Relaxed point defects in Cu2CdSnTe4 (I-42m)

Each is one defect in a periodic cell, named by the atoms that it adds and removes. Nearby atoms may have rearranged, and its site needn't be the most stable one. Unless it was free, the lattice is the bulk crystal's, which may come from another functional.

One interstitial Co atom (Cd6CoCu12Sn6Te24, charge +1, atomic moments summing to 1.9 μB), loosely relaxed in r2SCAN+rVV10:
49
Lattice="3.1077 -9.323 -6.1518 3.1077 9.323 -6.1518 9.323 -3.1077 6.1518" pbc="T T T"
Cu 6.241 -3.085 -9.199
Cu 6.19 3.105 -9.212
Te 7.738 -4.739 -7.939
Te 4.682 -1.539 -7.885
Te 10.877 -1.541 -7.932
Te 7.746 1.541 -7.906
Te 4.662 4.693 -7.912
Cd 9.227 -3.088 -6.259
Sn 6.207 0.022 -6.152
Sn 6.183 -6.207 -6.143
Cd 15.516 -3.105 -6.125
Cd 3.161 -3.031 -6.052
Sn 12.357 -0.058 -6.104
Cd 9.291 3.109 -6.15
Te 7.767 -7.742 -4.417
Te 4.67 -4.682 -4.366
Te 10.841 -4.554 -4.416
Te 7.713 -1.579 -4.436
Te 13.958 -1.547 -4.377
Te 4.622 1.533 -4.435
Te 10.865 1.551 -4.404
Te 7.733 4.699 -4.431
Te 4.675 7.777 -4.401
Co 11.63 -6.975 -4.043
Cu 9.3 -0.046 -3.173
Cu 6.195 3.09 -3.167
Cu 6.22 -9.3 -3.082
Cu 9.359 -6.208 -3.062
Cu 3.067 0.022 -3.063
Cu 12.406 3.105 -3.078
Cu 6.207 -3.118 -3.045
Cu 12.441 -3.103 -3.024
Te 7.747 1.521 -1.878
Te 4.628 -1.556 -1.765
Te 10.807 -1.585 -1.777
Te 10.859 4.679 -1.78
Te 7.772 -4.665 -1.733
Te 1.522 1.579 -1.731
Te 10.876 -7.752 -1.626
Sn 9.272 3.096 -0.177
Cd 12.427 -0.054 -0.1
Sn 3.086 -3.081 -0.013
Sn 9.292 -3.104 0.006
Cd 6.205 0.017 -0.041
Te 7.772 -1.523 1.74
Te 10.954 1.567 1.724
Te 10.821 -4.623 1.772
Cu 6.201 -3.086 3.04
Cu 9.32 0.074 3.086

One interstitial Co atom (Cd6CoCu12Sn6Te24, charge -1, atomic moments summing to 1.9 μB), loosely relaxed in r2SCAN+rVV10:
49
Lattice="3.1077 -9.323 -6.1518 3.1077 9.323 -6.1518 9.323 -3.1077 6.1518" pbc="T T T"
Cu 6.085 -3.256 -9.39
Cu 9.247 -0.057 -9.172
Cu 6.17 2.949 -9.189
Te 4.462 -1.853 -7.999
Te 4.724 4.701 -7.976
Te 7.709 -4.684 -7.939
Te 10.921 -1.499 -7.877
Te 7.739 1.48 -7.794
Cd 3.416 2.763 -6.468
Cd 9.241 -3.004 -6.29
Sn 6.146 -0.211 -6.19
Sn 6.197 -6.176 -6.126
Cd 15.493 -3.069 -6.106
Sn 6.194 6.229 -6.134
Cd 9.27 2.992 -6.007
Cd 3.087 -3.13 -5.892
Te 10.62 -4.764 -4.509
Te 7.661 -7.802 -4.382
Te 4.728 1.5 -4.379
Te 10.923 1.464 -4.368
Te 7.755 4.728 -4.379
Te 4.602 7.727 -4.391
Te 4.666 -4.759 -4.277
Te 13.864 -1.679 -4.32
Te 7.777 -1.612 -4.343
Co 12.614 -6.339 -3.743
Cu 12.301 -3.401 -3.188
Cu 9.347 -0.059 -3.056
Cu 6.225 3.135 -3.082
Cu 12.395 3.096 -3.085
Cu 9.061 -6.196 -3.003
Cu 6.159 -3.079 -3.004
Cu 3.041 0.128 -2.996
Te 11.077 -7.407 -1.938
Te 10.854 -1.736 -1.817
Te 7.803 1.566 -1.795
Te 10.888 4.722 -1.815
Te 4.597 -1.491 -1.715
Te 1.465 1.681 -1.7
Te 7.635 -4.642 -1.596
Sn 9.526 -9.232 -0.07
Sn 9.366 3.148 -0.114
Sn 9.283 -3.097 0.043
Cd 6.219 0.087 -0.003
Te 11.093 1.297 1.413
Te 10.825 -4.572 1.845
Te 7.801 -1.452 1.756
Cu 6.227 -3.014 3.047
Cu 9.391 0.213 2.969

One interstitial Co atom (Cd6CoCu12Sn6Te24, charge -3), loosely relaxed in r2SCAN+rVV10:
49
Lattice="3.1077 -9.323 -6.1518 3.1077 9.323 -6.1518 9.323 -3.1077 6.1518" pbc="T T T"
Cu 6.148 -3.13 -9.348
Cu 9.186 -0.161 -9.279
Te 7.759 -4.574 -7.981
Te 10.803 -1.677 -7.997
Te 7.802 1.492 -7.965
Te 4.702 4.643 -7.958
Te 4.655 -1.601 -7.916
Sn 6.2 0.007 -6.205
Sn 6.445 -6.311 -6.087
Cd 9.287 -3.087 -6.128
Sn 12.419 0.071 -6.065
Cd 3.231 -2.918 -5.847
Te 7.736 4.565 -4.601
Te 4.539 7.756 -4.589
Te 4.743 -4.712 -4.428
Te 10.836 -4.734 -4.434
Te 13.98 -1.571 -4.396
Te 7.723 -1.523 -4.393
Te 4.63 1.541 -4.442
Te 10.828 1.578 -4.32
Te 7.97 -8.068 -4.134
Cu 9.223 6.055 -3.185
Cu 3.161 -6.245 -3.109
Cu 6.3 -3.205 -3.067
Cu 12.436 -3.204 -3.138
Cu 3.086 -0.007 -3.092
Cu 6.159 3.148 -3.144
Cu 9.454 -6.384 -2.969
Cu 9.308 -0.036 -3.04
Cu 12.436 3.107 -3.037
Co 9.38 -9.102 -2.331
Te 7.935 -4.691 -1.774
Te 10.874 -1.655 -1.819
Te 4.668 -1.617 -1.84
Te 7.75 1.6 -1.825
Te 1.616 1.656 -1.811
Te 10.844 4.679 -1.808
Te 11.243 -7.572 -1.626
Cd 6.345 -6.269 -0.143
Sn 3.097 -3.093 -0.074
Cd 12.425 -0.061 -0.138
Cd 6.165 0.018 -0.137
Sn 9.304 3.126 -0.057
Sn 9.112 -2.864 0.128
Te 10.858 1.502 1.602
Te 10.762 -4.578 1.76
Te 7.388 -1.217 2.072
Cu 9.331 0.047 3.074
Cd 9.287 -2.951 5.993

One interstitial Co atom (Cd6CoCu12Sn6Te24, charge -2, atomic moments summing to 1 μB), relaxed in r2SCAN+rVV10:
49
Lattice="3.1077 -9.323 -6.1518 3.1077 9.323 -6.1518 9.323 -3.1077 6.1518" pbc="T T T"
Cu 6.06 -3.25 -9.399
Cu 6.246 3.018 -9.224
Cu 9.252 -0.054 -9.149
Te 4.35 -1.802 -8.2
Te 4.752 4.718 -7.991
Te 7.664 -4.634 -7.894
Te 10.879 -1.545 -7.849
Te 7.727 1.49 -7.789
Cd 3.546 2.734 -6.468
Cd 9.327 -3.14 -6.199
Sn 6.144 -0.322 -6.21
Sn 6.184 -6.212 -6.141
Cd 3.084 -3.094 -6.052
Cd 15.469 -3.115 -6.077
Sn 6.203 6.24 -6.13
Cd 9.259 2.992 -6.026
Te 7.664 -7.789 -4.366
Te 4.671 -4.686 -4.363
Te 10.776 -4.722 -4.396
Te 4.785 1.468 -4.369
Te 7.74 4.706 -4.379
Te 4.61 7.721 -4.371
Te 7.864 -1.633 -4.327
Te 13.913 -1.587 -4.341
Te 10.889 1.496 -4.343
Co 12.673 -6.545 -3.739
Cu 12.249 -3.044 -3.107
Cu 12.401 3.107 -3.081
Cu 6.154 3.198 -3.054
Cu 9.079 -6.137 -3.049
Cu 6.177 -3.062 -3.034
Cu 3.053 0.101 -3.038
Cu 9.246 0.062 -3.04
Te 11.041 -7.491 -2.031
Te 10.868 4.677 -1.772
Te 4.61 -1.497 -1.728
Te 10.772 -1.539 -1.733
Te 1.462 1.598 -1.688
Te 7.709 1.631 -1.749
Te 7.625 -4.648 -1.615
Sn 9.465 -9.206 -0.085
Sn 9.402 3.051 -0.051
Sn 9.273 -3.103 0.028
Cd 6.199 0.073 0.024
Te 11.178 1.18 1.443
Te 10.836 -4.601 1.801
Te 7.762 -1.511 1.768
Cu 9.404 0.104 2.949
Cu 6.199 -3.06 3.089

One interstitial Co atom (Cd6CoCu12Sn6Te24, atomic moments summing to 2.6 μB), relaxed in r2SCAN+rVV10:
49
Lattice="3.1077 -9.323 -6.1518 3.1077 9.323 -6.1518 9.323 -3.1077 6.1518" pbc="T T T"
Cu 6.276 -3.087 -9.197
Cu 6.208 3.09 -9.189
Te 7.746 -4.75 -7.933
Te 4.68 -1.568 -7.893
Te 10.876 -1.542 -7.921
Te 7.76 1.532 -7.875
Te 4.677 4.707 -7.928
Cd 9.251 -3.101 -6.286
Sn 6.192 -0.002 -6.156
Sn 6.179 -6.216 -6.148
Cd 15.481 -3.101 -6.091
Cd 3.157 -3.048 -6.062
Sn 12.387 -0.012 -6.094
Cd 9.307 3.094 -6.116
Te 7.709 -1.613 -4.465
Te 4.586 1.533 -4.478
Te 7.755 -7.735 -4.4
Te 4.666 -4.692 -4.365
Te 10.825 -4.514 -4.41
Te 7.73 4.7 -4.43
Te 4.68 7.788 -4.399
Te 13.955 -1.56 -4.326
Te 10.836 1.552 -4.342
Co 11.75 -6.878 -4.026
Cu 9.26 -0.072 -3.161
Cu 6.158 3.092 -3.21
Cu 6.223 -9.302 -3.066
Cu 9.373 -6.185 -3.098
Cu 3.062 0.021 -3.065
Cu 12.399 3.124 -3.061
Cu 6.209 -3.129 -3.041
Cu 12.431 -3.114 -2.999
Te 7.657 1.478 -1.93
Te 4.635 -1.551 -1.762
Te 10.789 -1.586 -1.779
Te 10.861 4.711 -1.777
Te 10.925 -7.71 -1.698
Te 7.769 -4.68 -1.722
Te 1.507 1.558 -1.713
Sn 9.246 3.057 -0.229
Cd 12.404 -0.026 -0.14
Sn 3.087 -3.072 -0.012
Sn 9.285 -3.1 0.009
Cd 6.196 0.032 -0.019
Te 7.774 -1.515 1.744
Te 10.823 -4.632 1.761
Te 11.017 1.534 1.757
Cu 6.196 -3.076 3.037
Cu 9.352 0.072 3.06

One interstitial Co atom (Cd6CoCu12Sn6Te24, charge +2, atomic moments summing to 1.1 μB), loosely relaxed in r2SCAN+rVV10:
49
Lattice="3.1077 -9.323 -6.1518 3.1077 9.323 -6.1518 9.323 -3.1077 6.1518" pbc="T T T"
Cu 6.249 -3.078 -9.2
Cu 6.19 3.106 -9.216
Te 7.742 -4.733 -7.934
Te 4.681 -1.536 -7.884
Te 10.876 -1.542 -7.934
Te 7.752 1.547 -7.905
Te 4.655 4.69 -7.912
Cd 9.245 -3.093 -6.253
Sn 6.212 0.024 -6.156
Sn 6.18 -6.211 -6.15
Cd 15.514 -3.107 -6.113
Sn 12.362 -0.058 -6.109
Cd 9.296 3.109 -6.141
Cd 3.164 -3.026 -6.048
Te 7.77 -7.74 -4.419
Te 4.669 -4.686 -4.367
Te 10.85 -4.561 -4.404
Te 7.714 -1.585 -4.44
Te 13.956 -1.546 -4.371
Te 4.621 1.531 -4.435
Te 10.867 1.545 -4.398
Te 7.73 4.7 -4.428
Te 4.683 7.777 -4.399
Co 11.628 -6.976 -4.04
Cu 9.297 -0.052 -3.18
Cu 6.186 3.096 -3.176
Cu 6.226 -9.294 -3.089
Cu 9.361 -6.202 -3.064
Cu 6.207 -3.116 -3.057
Cu 3.069 0.024 -3.071
Cu 12.401 3.109 -3.081
Cu 12.438 -3.094 -3.023
Te 7.735 1.515 -1.892
Te 4.632 -1.553 -1.768
Te 10.807 -1.577 -1.77
Te 10.854 4.678 -1.768
Te 7.764 -4.668 -1.737
Te 1.513 1.568 -1.732
Te 10.876 -7.749 -1.627
Sn 9.267 3.078 -0.184
Cd 12.423 -0.043 -0.089
Sn 3.089 -3.08 -0.021
Sn 9.291 -3.106 0
Cd 6.208 0.015 -0.038
Te 7.774 -1.527 1.742
Te 10.948 1.57 1.742
Te 10.817 -4.622 1.776
Cu 6.202 -3.088 3.034
Cu 9.318 0.072 3.085
